Relaxed surfaces of CaSb2S4 (Pnma)

Miller indices refer to the conventional cell with roughly a = 11.9 Å, b = 4.0 Å, c = 15.0 Å. A slab's termination, or an adsorbate's site, needn't be the most stable one. Unless it was free, the lattice is the bulk crystal's, which may come from another functional.

A (001) slab (4 Ca, 16 S and 8 Sb atoms), relaxed in r2SCAN+rVV10:
28
Lattice="3.9259 0 0 0 11.4465 0 0 0 32.0123" pbc="T T F"
Sb 0.981 7.273 7.706
S 2.944 8.86 8.216
S 0.981 5.991 9.657
Sb 0.981 10.96 9.951
S 2.944 1.01 10.573
Ca 2.944 7.593 10.884
S 0.981 9.434 11.766
S 0.981 3.778 12.438
Ca 2.944 1.999 13.248
S 2.944 6.743 13.534
Sb 0.981 5.283 14.28
S 0.981 0.405 14.578
Sb 2.944 9.714 15.338
S 2.944 3.202 15.789
S 0.981 8.244 16.223
Sb 0.981 1.732 16.674
S 2.944 11.042 17.435
Sb 2.944 6.163 17.732
S 0.981 4.703 18.478
Ca 0.981 9.447 18.765
S 2.944 7.669 19.574
S 2.944 2.013 20.246
Ca 0.981 3.854 21.128
S 0.981 10.436 21.439
Sb 2.944 0.486 22.061
S 2.944 5.455 22.355
S 0.981 2.586 23.796
Sb 2.944 4.173 24.306

A (102) slab (8 Ca, 32 S and 16 Sb atoms), relaxed in r2SCAN+rVV10 with the first 26 atoms held:
56
Lattice="3.9259 0 0 0 27.7066 0 0 0 27.1111" pbc="T T F"
S 2.944 13.105 11.207
S 2.944 17.118 11.264
Sb 0.981 3.023 11.524
Ca 0.981 15.07 11.463
S 0.981 6.582 11.585
Sb 0.981 23.586 11.842
Sb 0.981 19.288 11.879
S 2.944 21.012 11.978
S 2.944 25.197 12.066
S 0.981 0.732 12.216
S 2.944 9.579 12.162
S 2.944 3.82 12.942
Sb 2.944 7.305 13.154
Sb 0.981 10.944 13.958
S 0.981 14.428 14.169
S 0.981 8.669 14.949
S 2.944 17.517 14.896
S 0.981 20.758 15.045
S 0.981 24.943 15.133
Sb 2.944 26.667 15.232
Sb 2.944 22.369 15.269
S 2.944 11.667 15.526
Ca 2.944 3.179 15.648
Sb 2.944 15.226 15.587
S 0.981 1.131 15.847
S 0.981 5.144 15.905
S 0.981 4.993 7.534
Sb 0.981 1.58 7.699
S 2.944 8.062 8.44
S 0.981 27.019 8.44
S 0.981 11.3 8.508
S 0.981 15.506 8.616
Sb 2.944 12.866 8.821
Sb 2.944 17.168 8.815
Sb 2.944 5.738 8.973
S 2.944 2.333 9.144
Ca 2.944 21.466 9.31
S 0.981 19.448 9.377
S 0.981 23.377 9.451
Ca 0.981 8.96 10.154
Ca 2.944 27.481 10.365
Ca 0.981 18.474 16.747
Ca 2.944 9.289 16.957
S 2.944 22.578 17.66
S 2.944 26.507 17.734
Ca 0.981 24.489 17.801
S 0.981 15.915 17.967
Sb 0.981 12.511 18.138
Sb 0.981 1.081 18.296
Sb 0.981 5.383 18.29
S 2.944 2.743 18.495
S 2.944 6.949 18.603
S 0.981 10.187 18.671
S 2.944 18.937 18.671
Sb 2.944 16.669 19.412
S 2.944 13.256 19.578

A (103) slab (12 Ca, 48 S and 24 Sb atoms), relaxed in r2SCAN+rVV10:
84
Lattice="3.9259 0 0 0 37.7195 0 0 0 33.794" pbc="T T F"
Sb 0.981 37.456 7.621
S 2.944 0.958 8.74
S 0.981 35.474 8.875
S 0.981 32.196 10.516
Ca 2.944 36.452 10.624
Ca 2.944 30.286 10.722
S 0.981 24.295 10.8
Sb 2.944 25.988 10.821
S 0.981 28.311 11.065
Sb 0.981 2.145 11.198
S 0.981 19.976 11.436
Sb 2.944 21.585 11.405
S 0.981 13.708 11.734
S 2.944 16.864 12.058
S 0.981 37.711 12.216
S 2.944 3.229 12.392
Sb 0.981 10.397 12.491
S 2.944 34.512 12.658
Sb 0.981 32.9 12.818
Sb 2.944 14.684 13.017
S 2.944 26.254 13.247
S 2.944 30.246 13.427
S 0.981 8.265 13.536
Ca 0.981 18.051 13.574
Ca 0.981 24.185 13.635
Sb 0.981 28.537 13.58
S 2.944 22.247 13.708
S 2.944 11.373 13.815
Ca 2.944 2.971 15.22
S 0.981 4.915 15.211
Ca 2.944 8.993 15.369
S 2.944 19.022 15.411
S 0.981 15.937 15.472
Sb 2.944 36.449 15.556
S 0.981 34.737 15.743
S 0.981 0.964 15.779
Sb 0.981 12.411 16.146
S 0.981 30.592 16.342
Sb 2.944 32.222 16.282
S 0.981 24.299 16.393
S 2.944 27.512 16.705
Sb 2.944 17.001 16.813
Sb 0.981 20.719 16.981
S 0.981 10.208 17.089
S 2.944 13.421 17.401
Sb 0.981 5.498 17.512
S 2.944 7.127 17.452
Sb 2.944 25.309 17.648
S 2.944 36.756 18.015
S 2.944 2.983 18.051
Sb 0.981 1.271 18.238
S 2.944 21.782 18.322
S 0.981 18.697 18.383
Ca 0.981 28.726 18.425
S 2.944 32.805 18.583
Ca 0.981 34.748 18.574
S 0.981 26.346 19.979
S 0.981 15.473 20.086
Sb 2.944 9.182 20.214
Ca 2.944 13.535 20.159
Ca 2.944 19.669 20.22
S 2.944 29.454 20.258
S 0.981 7.474 20.367
S 0.981 11.466 20.547
Sb 0.981 23.036 20.777
Sb 2.944 4.819 20.976
S 0.981 3.207 21.136
Sb 2.944 27.322 21.303
S 0.981 34.49 21.402
S 2.944 0.009 21.578
S 0.981 20.856 21.736
S 2.944 24.012 22.06
Sb 0.981 16.134 22.389
S 2.944 17.743 22.358
Sb 2.944 35.575 22.596
S 2.944 9.409 22.729
Sb 0.981 11.732 22.973
S 2.944 13.425 22.994
Ca 0.981 7.434 23.072
Ca 0.981 1.268 23.17
S 2.944 5.524 23.278
S 2.944 2.246 24.919
S 0.981 36.762 25.054
Sb 2.944 0.263 26.173

A (101) slab (8 Ca, 32 S and 16 Sb atoms), relaxed in r2SCAN+rVV10:
56
Lattice="3.9259 0 0 0 19.3543 0 0 0 38.0196" pbc="T T F"
S 0.981 6.693 7.826
Sb 2.944 6.975 9.368
S 2.944 9.385 9.522
S 0.981 12.596 10.412
Sb 2.944 14.077 11.024
Ca 0.981 9.853 11.313
S 0.981 16.926 11.619
S 0.981 7.154 12.238
Sb 2.944 18.439 12.35
S 2.944 13.778 13.402
S 2.944 10.062 13.458
S 0.981 1.138 13.675
Sb 2.944 7.615 13.863
Ca 0.981 15.579 14.137
Ca 2.944 3.026 14.356
S 2.944 17.621 14.65
S 0.981 4.802 15.145
Sb 0.981 10.921 15.528
Sb 0.981 0.142 15.957
S 0.981 8.516 15.986
S 0.981 14.361 16.625
S 2.944 1.687 16.751
S 2.944 11.301 17.261
Sb 0.981 4.321 17.499
Ca 2.944 8.595 17.963
S 2.944 17.174 18.11
S 2.944 5.775 18.167
Sb 2.944 14.754 18.195
Sb 0.981 11.37 19.824
S 0.981 0.994 19.853
S 0.981 8.95 19.91
Ca 0.981 17.529 20.056
Sb 2.944 2.449 20.521
S 0.981 14.823 20.759
S 0.981 5.083 21.269
S 2.944 11.763 21.395
S 2.944 17.608 22.034
Sb 2.944 6.628 22.062
Sb 2.944 15.203 22.492
S 2.944 1.967 22.875
S 0.981 8.503 23.37
Ca 0.981 3.744 23.664
Ca 2.944 10.545 23.882
Sb 0.981 18.509 24.157
S 2.944 5.632 24.345
S 0.981 12.346 24.618
S 0.981 16.062 24.562
Sb 0.981 7.684 25.669
S 2.944 18.969 25.782
S 2.944 9.198 26.401
Ca 2.944 16.271 26.707
Sb 0.981 12.047 26.996
S 2.944 13.528 27.608
S 0.981 16.739 28.498
Sb 0.981 19.148 28.651
S 2.944 0.077 30.194
